Relaxed structures from a DFT study of an adlayer of NH2 on Al-terminated Al3Ta(110)

They can include metastable forms and reference structures, such as a clean host or a free molecule. Learned potentials proposed many of the starting structures, and made any amorphous part.

A slab (Al66H24N12Ta18), relaxed in rev-vdW-DF2 with the first 48 atoms held:
120
Lattice="10.8783 0 0 -2.7196 12.8247 0 0 0 25" pbc="T T F"
Al 1.36 2.138 6
Al 4.079 2.138 6
Al 6.799 2.138 6
Al 9.518 2.138 6
Al -1.36 6.412 6
Al 1.36 6.412 6
Al 4.079 6.412 6
Al 6.799 6.412 6
Al -1.36 10.687 6
Al 1.36 10.687 6
Al 4.079 10.687 6
Al 6.799 10.687 6
Al 0 0 7.36
Ta 2.72 0 7.36
Al 5.439 0 7.36
Ta 8.159 0 7.36
Ta 0 4.275 7.36
Al 2.72 4.275 7.36
Ta 5.439 4.275 7.36
Al 8.159 4.275 7.36
Al 0 8.55 7.36
Ta 2.72 8.55 7.36
Al 5.439 8.55 7.36
Ta 8.159 8.55 7.36
Al 1.36 2.138 8.72
Al 4.079 2.138 8.72
Al 6.799 2.138 8.72
Al 9.518 2.138 8.72
Al -1.36 6.412 8.72
Al 1.36 6.412 8.72
Al 4.079 6.412 8.72
Al 6.799 6.412 8.72
Al -1.36 10.687 8.72
Al 1.36 10.687 8.72
Al 4.079 10.687 8.72
Al 6.799 10.687 8.72
Ta 0 0 10.079
Al 2.72 0 10.079
Ta 5.439 0 10.079
Al 8.159 0 10.079
Al 0 4.275 10.079
Ta 2.72 4.275 10.079
Al 5.439 4.275 10.079
Ta 8.159 4.275 10.079
Ta 0 8.55 10.079
Al 2.72 8.55 10.079
Ta 5.439 8.55 10.079
Al 8.159 8.55 10.079
Al -1.342 10.665 11.419
Al 6.794 10.683 11.414
Al 4.075 2.126 11.461
Al 6.787 2.128 11.478
Al 9.528 2.152 11.515
Al -1.362 6.417 11.464
Al 1.345 6.429 11.456
Al 4.075 6.412 11.469
Al 6.794 6.405 11.472
Al 1.379 10.666 11.468
Al 4.077 10.681 11.466
Al 1.357 2.16 11.597
Ta 8.191 0.015 12.747
Ta -0.035 4.327 12.745
Ta 5.416 4.295 12.727
Ta 2.724 8.536 12.735
Ta 8.161 8.542 12.722
Ta 0.024 12.757 12.749
Al 8.101 4.258 12.85
Al 0.019 8.562 12.849
Al -2.705 12.785 12.828
Al 2.7 4.3 12.861
Al 5.425 8.602 12.857
Al 2.748 12.773 12.887
Al 3.929 2.163 14.15
Al -1.391 10.606 14.09
Al 6.875 10.648 14.075
Al 1.387 6.421 14.247
Al 6.795 6.494 14.248
Al 9.446 6.492 14.226
Al 6.879 2.101 14.251
Al 4.086 6.429 14.26
Al 1.323 10.625 14.275
Al 4.156 10.692 14.276
Al 9.564 1.482 14.739
N -0.445 3.245 14.744
Al 1.674 0.838 14.899
H 9.783 3.885 15.212
H 0.373 3.239 15.359
H 2.07 3.376 15.358
N 5.33 1.88 15.467
N 2.495 2.468 15.587
N 8.119 5.824 15.559
N 2.74 5.973 15.629
N -0.03 6.828 15.557
N 5.446 6.988 15.578
N -0.203 10.38 15.624
N 5.695 10.565 15.625
N 2.733 10.912 15.621
H 7.946 4.84 15.785
N 8.127 2.06 15.905
H 5.376 7.958 15.896
N 0.077 0.697 16.019
H 5.283 0.998 16.001
H 0.043 7.755 15.987
H 5.365 2.651 16.146
H 2.829 5.044 16.056
H -0.297 9.537 16.205
H 5.658 11.441 16.161
H 2.712 11.775 16.183
H 7.991 12.546 16.218
H -0.039 6.141 16.32
H 5.78 9.792 16.302
H 2.748 10.119 16.277
H -0.159 11.188 16.257
H 5.452 6.374 16.4
H 8.12 6.366 16.432
H 2.746 6.666 16.388
H 7.707 1.306 16.462
H 2.862 2.516 16.545
H 8.241 2.863 16.542
H 0.113 1.196 16.915

A slab (Al66H24N12Ta18), relaxed in rev-vdW-DF2 with the first 48 atoms held:
120
Lattice="10.8783 0 0 -2.7196 12.8247 0 0 0 25" pbc="T T F"
Al 1.36 2.138 6
Al 4.079 2.138 6
Al 6.799 2.138 6
Al 9.518 2.138 6
Al -1.36 6.412 6
Al 1.36 6.412 6
Al 4.079 6.412 6
Al 6.799 6.412 6
Al -1.36 10.687 6
Al 1.36 10.687 6
Al 4.079 10.687 6
Al 6.799 10.687 6
Al 0 0 7.36
Ta 2.72 0 7.36
Al 5.439 0 7.36
Ta 8.159 0 7.36
Ta 0 4.275 7.36
Al 2.72 4.275 7.36
Ta 5.439 4.275 7.36
Al 8.159 4.275 7.36
Al 0 8.55 7.36
Ta 2.72 8.55 7.36
Al 5.439 8.55 7.36
Ta 8.159 8.55 7.36
Al 1.36 2.138 8.72
Al 4.079 2.138 8.72
Al 6.799 2.138 8.72
Al 9.518 2.138 8.72
Al -1.36 6.412 8.72
Al 1.36 6.412 8.72
Al 4.079 6.412 8.72
Al 6.799 6.412 8.72
Al -1.36 10.687 8.72
Al 1.36 10.687 8.72
Al 4.079 10.687 8.72
Al 6.799 10.687 8.72
Ta 0 0 10.079
Al 2.72 0 10.079
Ta 5.439 0 10.079
Al 8.159 0 10.079
Al 0 4.275 10.079
Ta 2.72 4.275 10.079
Al 5.439 4.275 10.079
Ta 8.159 4.275 10.079
Ta 0 8.55 10.079
Al 2.72 8.55 10.079
Ta 5.439 8.55 10.079
Al 8.159 8.55 10.079
Al 1.366 2.153 11.437
Al 4.077 2.156 11.439
Al 6.804 2.153 11.436
Al 9.516 2.157 11.439
Al 1.356 10.679 11.443
Al 6.795 10.679 11.441
Al 1.338 6.414 11.474
Al 4.055 6.411 11.456
Al 6.777 6.414 11.474
Al 9.494 6.412 11.456
Al -1.373 10.685 11.567
Al 4.066 10.685 11.567
Ta 2.732 0.016 12.733
Ta 8.171 0.016 12.732
Ta 2.672 8.477 12.714
Ta 8.111 8.479 12.714
Ta -0.016 4.304 12.75
Al 2.713 4.271 12.838
Ta 5.424 4.303 12.75
Al 8.152 4.271 12.837
Al -0.023 8.589 12.843
Al 5.416 8.59 12.844
Al 0.003 0.063 12.939
Al 5.443 0.063 12.94
Al 1.345 2.252 14.131
Al 6.785 2.253 14.13
Al 1.348 10.695 14.117
Al 6.786 10.695 14.112
Al 4.085 2.193 14.154
Al 9.524 2.193 14.153
Al 1.337 6.393 14.283
Al 4.07 6.422 14.281
Al 6.776 6.392 14.282
Al 9.509 6.42 14.281
H -1.685 9.557 14.408
H 3.749 9.554 14.433
N 3.095 10.223 14.934
N 8.532 10.213 14.919
Al -1.122 11.81 15.086
Al 4.325 11.814 15.091
N 2.72 2.308 15.583
N 8.158 2.312 15.58
N 2.711 5.888 15.604
N 8.149 5.889 15.603
N -0.01 6.977 15.605
N 5.431 6.981 15.604
H 2.899 9.777 15.843
H 8.341 9.756 15.822
H 2.724 4.924 15.944
H 8.162 4.925 15.944
H 0.028 7.956 15.905
H 5.474 7.961 15.9
N 0.402 10.793 15.854
N 5.853 10.797 15.854
H 2.544 1.447 16.133
H 7.978 1.451 16.128
H 2.724 3.089 16.253
H 8.158 3.093 16.25
H -0.023 6.38 16.442
H 5.418 6.388 16.442
H 2.7 6.509 16.422
H 8.138 6.511 16.421
H 0.205 9.946 16.406
H 5.66 9.953 16.412
H 0.958 11.41 16.465
H 6.417 11.416 16.456
H 0.285 0.598 16.598
H 5.732 0.604 16.594
N -1.695 12.719 16.601
N 3.758 12.731 16.605
H -1.641 12.306 17.534
H 3.8 12.314 17.536

A slab (Al66H32N16Ta18), relaxed in rev-vdW-DF2 with the first 48 atoms held:
132
Lattice="10.8783 0 0 -2.7196 12.8247 0 0 0 25" pbc="T T F"
Al 1.36 2.138 6
Al 4.079 2.138 6
Al 6.799 2.138 6
Al 9.518 2.138 6
Al -1.36 6.412 6
Al 1.36 6.412 6
Al 4.079 6.412 6
Al 6.799 6.412 6
Al -1.36 10.687 6
Al 1.36 10.687 6
Al 4.079 10.687 6
Al 6.799 10.687 6
Al 0 0 7.36
Ta 2.72 0 7.36
Al 5.439 0 7.36
Ta 8.159 0 7.36
Ta 0 4.275 7.36
Al 2.72 4.275 7.36
Ta 5.439 4.275 7.36
Al 8.159 4.275 7.36
Al 0 8.55 7.36
Ta 2.72 8.55 7.36
Al 5.439 8.55 7.36
Ta 8.159 8.55 7.36
Al 1.36 2.138 8.72
Al 4.079 2.138 8.72
Al 6.799 2.138 8.72
Al 9.518 2.138 8.72
Al -1.36 6.412 8.72
Al 1.36 6.412 8.72
Al 4.079 6.412 8.72
Al 6.799 6.412 8.72
Al -1.36 10.687 8.72
Al 1.36 10.687 8.72
Al 4.079 10.687 8.72
Al 6.799 10.687 8.72
Ta 0 0 10.079
Al 2.72 0 10.079
Ta 5.439 0 10.079
Al 8.159 0 10.079
Al 0 4.275 10.079
Ta 2.72 4.275 10.079
Al 5.439 4.275 10.079
Ta 8.159 4.275 10.079
Ta 0 8.55 10.079
Al 2.72 8.55 10.079
Ta 5.439 8.55 10.079
Al 8.159 8.55 10.079
Al 1.36 2.135 11.447
Al 6.799 2.135 11.447
Al 1.333 10.687 11.412
Al 6.772 10.687 11.412
Al 1.344 6.417 11.466
Al 4.052 6.419 11.46
Al 6.783 6.417 11.466
Al 9.491 6.419 11.46
Al -1.381 10.683 11.543
Al 4.058 10.683 11.543
Al 4.085 2.145 11.564
Al 9.524 2.145 11.564
Ta 2.646 8.525 12.685
Ta 8.085 8.525 12.685
Ta -0.006 4.338 12.765
Ta 5.433 4.338 12.765
Al -0.045 8.589 12.809
Al 5.395 8.589 12.809
Ta -0.021 12.787 12.77
Ta 5.418 12.787 12.769
Al 0.006 0.017 12.855
Al 5.445 0.018 12.855
Al 2.711 4.306 12.859
Al 8.15 4.306 12.859
Al 1.416 2.2 14.107
Al 6.856 2.2 14.107
Al 1.345 10.656 14.089
Al 6.784 10.656 14.089
Al 1.256 6.458 14.253
Al 4.007 6.471 14.267
Al 6.695 6.458 14.252
Al 9.446 6.47 14.267
H 3.866 1.12 14.363
H 9.305 1.12 14.364
H -1.687 9.386 14.396
H 3.752 9.386 14.396
N 3.174 1.725 14.889
N 8.613 1.725 14.889
N 3.073 10.051 14.889
N 8.512 10.051 14.889
Al 4.413 3.302 15.143
Al 9.852 3.302 15.143
Al -1.184 11.618 15.097
Al 4.255 11.618 15.097
N 2.603 6.115 15.574
N 8.042 6.115 15.574
N -0.096 7.087 15.568
N 5.343 7.087 15.568
H 3.021 1.242 15.787
H 8.46 1.243 15.787
N 0.489 2.238 15.794
N 5.929 2.238 15.794
H -0.069 8.076 15.825
H 5.37 8.076 15.825
H 2.833 9.572 15.768
H 8.272 9.572 15.768
N 0.442 10.72 15.838
N 5.882 10.72 15.838
H 2.617 5.2 16.07
H 8.056 5.199 16.07
H 0.259 1.323 16.223
H 5.698 1.323 16.223
H 2.614 6.853 16.288
H 8.052 6.853 16.288
H -0.062 6.526 16.428
H 5.377 6.526 16.428
H 0.964 11.42 16.39
H 6.403 11.42 16.39
H 1.04 2.785 16.471
H 6.48 2.785 16.47
H 0.326 9.908 16.462
H 5.765 9.908 16.463
N -2.011 12.285 16.676
N 3.428 12.285 16.676
N 3.602 3.813 16.789
N 9.04 3.813 16.789
H 1.291 0.036 17.292
H 6.73 0.036 17.292
H 4.06 4.548 17.335
H 9.499 4.548 17.335
H -2.318 11.513 17.28
H 3.121 11.513 17.28
H 3.546 3.01 17.426
H 8.985 3.01 17.427

A slab (Al66H32N16Ta18), relaxed in rev-vdW-DF2 with the first 48 atoms held:
132
Lattice="10.8783 0 0 -2.7196 12.8247 0 0 0 25" pbc="T T F"
Al 1.36 2.138 6
Al 4.079 2.138 6
Al 6.799 2.138 6
Al 9.518 2.138 6
Al -1.36 6.412 6
Al 1.36 6.412 6
Al 4.079 6.412 6
Al 6.799 6.412 6
Al -1.36 10.687 6
Al 1.36 10.687 6
Al 4.079 10.687 6
Al 6.799 10.687 6
Al 0 0 7.36
Ta 2.72 0 7.36
Al 5.439 0 7.36
Ta 8.159 0 7.36
Ta 0 4.275 7.36
Al 2.72 4.275 7.36
Ta 5.439 4.275 7.36
Al 8.159 4.275 7.36
Al 0 8.55 7.36
Ta 2.72 8.55 7.36
Al 5.439 8.55 7.36
Ta 8.159 8.55 7.36
Al 1.36 2.138 8.72
Al 4.079 2.138 8.72
Al 6.799 2.138 8.72
Al 9.518 2.138 8.72
Al -1.36 6.412 8.72
Al 1.36 6.412 8.72
Al 4.079 6.412 8.72
Al 6.799 6.412 8.72
Al -1.36 10.687 8.72
Al 1.36 10.687 8.72
Al 4.079 10.687 8.72
Al 6.799 10.687 8.72
Ta 0 0 10.079
Al 2.72 0 10.079
Ta 5.439 0 10.079
Al 8.159 0 10.079
Al 0 4.275 10.079
Ta 2.72 4.275 10.079
Al 5.439 4.275 10.079
Ta 8.159 4.275 10.079
Ta 0 8.55 10.079
Al 2.72 8.55 10.079
Ta 5.439 8.55 10.079
Al 8.159 8.55 10.079
Al 1.36 2.138 11.444
Al 6.799 2.138 11.444
Al 1.33 10.685 11.411
Al 6.77 10.685 11.412
Al 1.343 6.417 11.466
Al 4.051 6.418 11.459
Al 6.782 6.417 11.466
Al 9.49 6.418 11.459
Al -1.384 10.681 11.543
Al 4.056 10.681 11.543
Al 4.084 2.146 11.568
Al 9.523 2.147 11.568
Ta 2.634 8.527 12.685
Ta 8.073 8.527 12.685
Ta -0.002 4.336 12.758
Ta 5.437 4.336 12.758
Al -0.057 8.585 12.811
Al 5.382 8.585 12.811
Ta -0.017 12.783 12.766
Ta 5.422 12.783 12.766
Al 0.011 0.024 12.854
Al 5.45 0.024 12.854
Al 2.717 4.311 12.857
Al 8.156 4.311 12.857
Al 1.482 2.208 14.1
Al 6.921 2.209 14.099
Al 1.301 10.651 14.095
Al 6.74 10.651 14.096
Al 1.261 6.445 14.251
Al 6.7 6.445 14.251
Al 4.01 6.471 14.263
Al 9.45 6.471 14.263
H 3.898 1.025 14.433
H 9.338 1.026 14.432
H -1.734 9.364 14.409
H 3.705 9.365 14.408
N 3.227 1.677 14.922
N 8.666 1.678 14.922
N 3.03 10.053 14.879
N 8.469 10.052 14.88
Al -1.218 11.62 15.071
Al 4.221 11.621 15.071
Al 4.434 3.271 15.157
Al 9.873 3.272 15.157
N 2.613 6.121 15.569
N 8.052 6.121 15.569
N -0.088 7.064 15.569
N 5.351 7.064 15.569
H 2.976 1.212 15.809
H 8.415 1.212 15.808
N 0.641 2.437 15.819
N 6.08 2.437 15.819
H -0.046 8.049 15.841
H 5.394 8.048 15.841
H 2.8 9.616 15.783
H 8.239 9.615 15.783
N 0.36 10.682 15.852
N 5.798 10.683 15.852
H 2.657 5.207 16.072
H 8.097 5.207 16.072
H 1.206 3.16 16.292
H 6.646 3.161 16.291
H 2.618 6.865 16.278
H 8.057 6.865 16.277
H 0.678 1.599 16.425
H 6.117 1.599 16.425
H -0.064 6.493 16.422
H 5.376 6.492 16.422
H 0.199 9.835 16.416
H 5.638 9.835 16.416
H 0.889 11.315 16.468
H 6.328 11.316 16.468
N -1.868 12.411 16.647
N 3.571 12.412 16.647
H 2.596 12.713 16.717
H 8.035 12.712 16.717
N 3.566 3.798 16.773
N 9.005 3.799 16.772
H 3.399 2.991 17.384
H 8.836 2.992 17.383
H 4.072 4.469 17.36
H 9.511 4.469 17.36
H -1.637 11.947 17.529
H 3.802 11.949 17.529

A slab (Al66H32N16Ta18), relaxed in rev-vdW-DF2 with the first 48 atoms held:
132
Lattice="10.8783 0 0 -2.7196 12.8247 0 0 0 25" pbc="T T F"
Al 1.36 2.138 6
Al 4.079 2.138 6
Al 6.799 2.138 6
Al 9.518 2.138 6
Al -1.36 6.412 6
Al 1.36 6.412 6
Al 4.079 6.412 6
Al 6.799 6.412 6
Al -1.36 10.687 6
Al 1.36 10.687 6
Al 4.079 10.687 6
Al 6.799 10.687 6
Al 0 0 7.36
Ta 2.72 0 7.36
Al 5.439 0 7.36
Ta 8.159 0 7.36
Ta 0 4.275 7.36
Al 2.72 4.275 7.36
Ta 5.439 4.275 7.36
Al 8.159 4.275 7.36
Al 0 8.55 7.36
Ta 2.72 8.55 7.36
Al 5.439 8.55 7.36
Ta 8.159 8.55 7.36
Al 1.36 2.138 8.72
Al 4.079 2.138 8.72
Al 6.799 2.138 8.72
Al 9.518 2.138 8.72
Al -1.36 6.412 8.72
Al 1.36 6.412 8.72
Al 4.079 6.412 8.72
Al 6.799 6.412 8.72
Al -1.36 10.687 8.72
Al 1.36 10.687 8.72
Al 4.079 10.687 8.72
Al 6.799 10.687 8.72
Ta 0 0 10.079
Al 2.72 0 10.079
Ta 5.439 0 10.079
Al 8.159 0 10.079
Al 0 4.275 10.079
Ta 2.72 4.275 10.079
Al 5.439 4.275 10.079
Ta 8.159 4.275 10.079
Ta 0 8.55 10.079
Al 2.72 8.55 10.079
Ta 5.439 8.55 10.079
Al 8.159 8.55 10.079
Al 1.375 10.671 11.428
Al 6.786 10.698 11.41
Al 9.527 2.15 11.474
Al 1.359 2.167 11.489
Al 4.085 2.161 11.471
Al 6.794 2.152 11.492
Al 1.333 6.399 11.508
Al 4.066 6.391 11.489
Al 6.78 6.41 11.466
Al 9.492 6.404 11.454
Al -1.361 10.699 11.515
Al 4.067 10.673 11.558
Ta 2.693 8.434 12.733
Ta 8.116 8.559 12.669
Ta 8.164 0.019 12.773
Ta -0.025 4.329 12.839
Al 2.703 4.344 12.802
Ta 5.423 4.322 12.838
Al 0.007 8.636 12.766
Al 5.413 8.617 12.791
Ta 0.01 12.819 12.771
Al 2.727 12.765 12.835
Al 8.153 12.773 12.828
Al 8.136 4.285 12.881
Al 1.431 10.65 14.116
Al 6.826 10.688 14.079
Al 1.368 1.99 14.197
Al 3.984 2.026 14.165
Al 9.429 2.102 14.222
Al 6.888 6.678 14.185
Al 9.445 6.742 14.183
Al 6.794 2.031 14.25
H -1.599 9.581 14.269
H 3.803 9.532 14.439
Al 1.322 6.471 14.529
Al 4.116 6.519 14.528
N 8.602 10.175 14.836
N 0.361 4.785 15.04
N 5.023 4.786 15.03
N 3.184 10.213 14.962
Al -1.05 11.744 15.117
Al 4.421 11.771 15.149
N -0.049 1.778 15.492
N 5.323 1.765 15.495
N 2.666 2.759 15.482
H 0.956 4.106 15.516
H 4.397 4.132 15.501
N 8.189 5.909 15.498
N -0.133 7.347 15.547
H 5.855 4.847 15.629
H -0.472 4.878 15.633
H 8.254 4.896 15.598
N 5.606 7.311 15.557
H 5.66 8.33 15.596
H -0.051 8.364 15.577
N 8.093 2.5 15.655
H 2.659 3.752 15.733
H 8.414 9.628 15.689
N 2.722 6.398 15.923
H 2.974 9.755 15.862
N 0.533 10.793 15.863
N 6.007 10.801 15.862
H 5.348 0.844 15.981
H -0.088 0.851 15.966
H -0.047 2.489 16.232
H 5.359 2.483 16.226
H 8.013 3.358 16.214
H 8.171 1.73 16.334
H 2.714 2.218 16.356
H 8.178 6.342 16.431
H 2.687 7.3 16.412
H 1.099 11.485 16.382
H 6.609 11.472 16.369
H 5.68 6.933 16.509
H -0.238 6.989 16.504
H 0.398 10.01 16.52
H 5.855 10.02 16.515
H 2.746 5.673 16.657
N -1.937 12.248 16.737
N 3.587 12.322 16.781
H 1.252 0.121 17.323
H 6.749 0.235 17.339
H -2.063 11.435 17.35
H 3.483 11.531 17.427

A slab (Al66H32N16Ta18), relaxed in rev-vdW-DF2 with the first 48 atoms held:
132
Lattice="10.8783 0 0 -2.7196 12.8247 0 0 0 25" pbc="T T F"
Al 1.36 2.138 6
Al 4.079 2.138 6
Al 6.799 2.138 6
Al 9.518 2.138 6
Al -1.36 6.412 6
Al 1.36 6.412 6
Al 4.079 6.412 6
Al 6.799 6.412 6
Al -1.36 10.687 6
Al 1.36 10.687 6
Al 4.079 10.687 6
Al 6.799 10.687 6
Al 0 0 7.36
Ta 2.72 0 7.36
Al 5.439 0 7.36
Ta 8.159 0 7.36
Ta 0 4.275 7.36
Al 2.72 4.275 7.36
Ta 5.439 4.275 7.36
Al 8.159 4.275 7.36
Al 0 8.55 7.36
Ta 2.72 8.55 7.36
Al 5.439 8.55 7.36
Ta 8.159 8.55 7.36
Al 1.36 2.138 8.72
Al 4.079 2.138 8.72
Al 6.799 2.138 8.72
Al 9.518 2.138 8.72
Al -1.36 6.412 8.72
Al 1.36 6.412 8.72
Al 4.079 6.412 8.72
Al 6.799 6.412 8.72
Al -1.36 10.687 8.72
Al 1.36 10.687 8.72
Al 4.079 10.687 8.72
Al 6.799 10.687 8.72
Ta 0 0 10.079
Al 2.72 0 10.079
Ta 5.439 0 10.079
Al 8.159 0 10.079
Al 0 4.275 10.079
Ta 2.72 4.275 10.079
Al 5.439 4.275 10.079
Ta 8.159 4.275 10.079
Ta 0 8.55 10.079
Al 2.72 8.55 10.079
Ta 5.439 8.55 10.079
Al 8.159 8.55 10.079
Al 1.359 2.139 11.44
Al 1.332 10.687 11.413
Al 6.771 10.685 11.412
Al 6.8 2.134 11.452
Al 1.344 6.42 11.466
Al 4.052 6.419 11.458
Al 6.784 6.415 11.465
Al 9.491 6.419 11.46
Al -1.384 10.685 11.542
Al 4.059 10.68 11.546
Al 4.087 2.147 11.566
Al 9.522 2.145 11.567
Ta 2.64 8.527 12.686
Ta 8.081 8.525 12.683
Ta -0.005 4.342 12.76
Ta 5.437 4.334 12.76
Al -0.048 8.594 12.806
Al 5.387 8.581 12.815
Ta -0.021 12.792 12.761
Ta 5.425 12.778 12.776
Al 0.008 0.032 12.859
Al 5.451 0.013 12.851
Al 2.714 4.312 12.853
Al 8.153 4.306 12.862
Al 1.444 2.216 14.091
Al 6.893 2.198 14.118
Al 6.777 10.639 14.086
Al 1.313 10.673 14.1
Al 6.701 6.449 14.25
Al 1.254 6.46 14.252
Al 4.001 6.464 14.265
Al 9.453 6.474 14.264
H 3.88 1.042 14.396
H 9.322 1.108 14.412
H -1.683 9.381 14.375
H 3.703 9.385 14.425
N 3.182 1.673 14.878
N 8.658 1.743 14.935
N 8.512 10.046 14.864
N 3.033 10.069 14.906
Al 4.403 3.262 15.121
Al -1.213 11.638 15.075
Al 4.261 11.605 15.097
Al 9.884 3.322 15.18
N 2.596 6.111 15.572
N 8.056 6.125 15.57
N 5.343 7.022 15.578
N -0.092 7.112 15.562
H 2.966 1.211 15.775
H 8.468 1.264 15.83
N 5.939 2.239 15.79
N 0.628 2.436 15.823
H -0.059 8.106 15.8
H 2.792 9.604 15.793
H 8.287 9.591 15.76
N 5.841 10.602 15.821
H 5.362 7.994 15.891
N 0.402 10.789 15.867
H 2.63 5.194 16.065
H 8.077 5.214 16.077
H 5.716 1.327 16.227
H 1.22 3.13 16.307
H 2.611 6.847 16.288
H 8.06 6.871 16.277
H 5.675 9.73 16.343
H 0.648 1.578 16.404
H 5.378 6.417 16.408
H -0.064 6.566 16.432
H 0.945 11.493 16.393
H 6.466 2.806 16.469
H 0.288 9.988 16.506
H 6.349 11.207 16.481
N -1.918 12.418 16.631
N 3.479 12.291 16.688
H 7.971 12.666 16.692
N 3.574 3.785 16.757
N 9.033 3.833 16.808
H 6.772 0.073 17.282
H 4.058 4.487 17.324
H 3.19 11.531 17.316
H 3.458 2.978 17.381
H 8.95 3.024 17.436
H 9.51 4.544 17.372
H -1.652 12.007 17.529

A slab (Al66H36N18Ta18), relaxed in rev-vdW-DF2 with the first 48 atoms held:
138
Lattice="10.8783 0 0 -2.7196 12.8247 0 0 0 25" pbc="T T F"
Al 1.36 2.138 6
Al 4.079 2.138 6
Al 6.799 2.138 6
Al 9.518 2.138 6
Al -1.36 6.412 6
Al 1.36 6.412 6
Al 4.079 6.412 6
Al 6.799 6.412 6
Al -1.36 10.687 6
Al 1.36 10.687 6
Al 4.079 10.687 6
Al 6.799 10.687 6
Al 0 0 7.36
Ta 2.72 0 7.36
Al 5.439 0 7.36
Ta 8.159 0 7.36
Ta 0 4.275 7.36
Al 2.72 4.275 7.36
Ta 5.439 4.275 7.36
Al 8.159 4.275 7.36
Al 0 8.55 7.36
Ta 2.72 8.55 7.36
Al 5.439 8.55 7.36
Ta 8.159 8.55 7.36
Al 1.36 2.138 8.72
Al 4.079 2.138 8.72
Al 6.799 2.138 8.72
Al 9.518 2.138 8.72
Al -1.36 6.412 8.72
Al 1.36 6.412 8.72
Al 4.079 6.412 8.72
Al 6.799 6.412 8.72
Al -1.36 10.687 8.72
Al 1.36 10.687 8.72
Al 4.079 10.687 8.72
Al 6.799 10.687 8.72
Ta 0 0 10.079
Al 2.72 0 10.079
Ta 5.439 0 10.079
Al 8.159 0 10.079
Al 0 4.275 10.079
Ta 2.72 4.275 10.079
Al 5.439 4.275 10.079
Ta 8.159 4.275 10.079
Ta 0 8.55 10.079
Al 2.72 8.55 10.079
Ta 5.439 8.55 10.079
Al 8.159 8.55 10.079
Al 1.388 2.144 11.396
Al -1.339 6.412 11.409
Al 1.372 10.678 11.396
Al 6.825 10.687 11.411
Al 6.816 2.126 11.483
Al 9.53 2.137 11.54
Al 4.088 6.413 11.462
Al -1.344 10.681 11.534
Al 4.098 10.689 11.523
Al 4.089 2.119 11.6
Al 1.373 6.429 11.559
Al 6.799 6.389 11.564
Ta 0.062 4.278 12.73
Ta 8.203 8.554 12.728
Ta 0.01 12.788 12.656
Ta 5.512 12.823 12.729
Ta 5.448 4.232 12.842
Al 8.164 4.208 12.849
Al 5.44 8.547 12.82
Ta 2.745 8.616 12.77
Al -2.7 12.767 12.825
Al 2.743 12.757 12.79
Al 2.753 4.262 12.888
Al 0.017 8.528 12.863
Al 1.479 2.086 14.021
Al 9.485 6.358 14.041
Al 4.094 6.424 14.138
Al 6.81 10.619 14.09
Al 1.396 10.756 14.093
Al 6.766 1.983 14.273
H 7.025 7.565 14.342
H 9.937 3.33 14.418
H -1.081 11.973 14.388
H 4.456 11.97 14.486
H 1.712 7.618 14.552
N -0.219 2.66 14.832
N 7.778 6.98 14.802
N -0.376 11.314 14.854
N 5.112 11.251 14.918
Al 9.432 1.151 15.024
N 2.344 6.891 14.999
H 4.738 0.653 15.08
Al 6.618 5.374 15.104
Al -1.507 9.717 15.079
Al 3.854 9.771 15.118
Al 1.067 5.418 15.151
Al 4.351 3.106 15.252
N 5.307 1.408 15.493
N 2.567 2.28 15.59
H 7.989 7.44 15.7
N 7.995 2.196 15.804
H 0.024 3.067 15.753
N -0.579 6.23 15.768
N 5.12 6.446 15.766
N 7.691 10.389 15.817
N 2.319 10.859 15.825
H 5.415 11.675 15.811
H -0.15 11.761 15.753
H 2.569 7.272 15.931
H 2.75 1.376 16.037
H 8.252 3.166 16.06
H 5.317 7.378 16.177
H 2.564 11.775 16.22
H 2.057 2.883 16.277
H -1.157 5.527 16.261
H -0.626 7.105 16.329
H 7.151 9.647 16.289
H 7.616 11.235 16.42
H 5.511 1.192 16.476
H 4.612 5.882 16.468
H 0.234 0.199 16.62
N 10.094 0.322 16.592
N -0.774 8.979 16.644
H 1.834 10.347 16.573
H 7.591 1.784 16.652
N 7.599 4.894 16.67
N 4.605 9.098 16.723
N 1.494 4.586 16.776
H 0.23 8.829 16.764
N 4.451 3.858 16.993
H 2.478 4.576 17.08
H 7.231 4.193 17.316
H 7.792 5.716 17.254
H 4.088 8.43 17.302
H 9.866 0.852 17.439
H 5.314 4.256 17.365
H 4.845 9.864 17.362
H -1.135 9.345 17.528
H 0.93 4.941 17.551
H 4.066 3.257 17.728
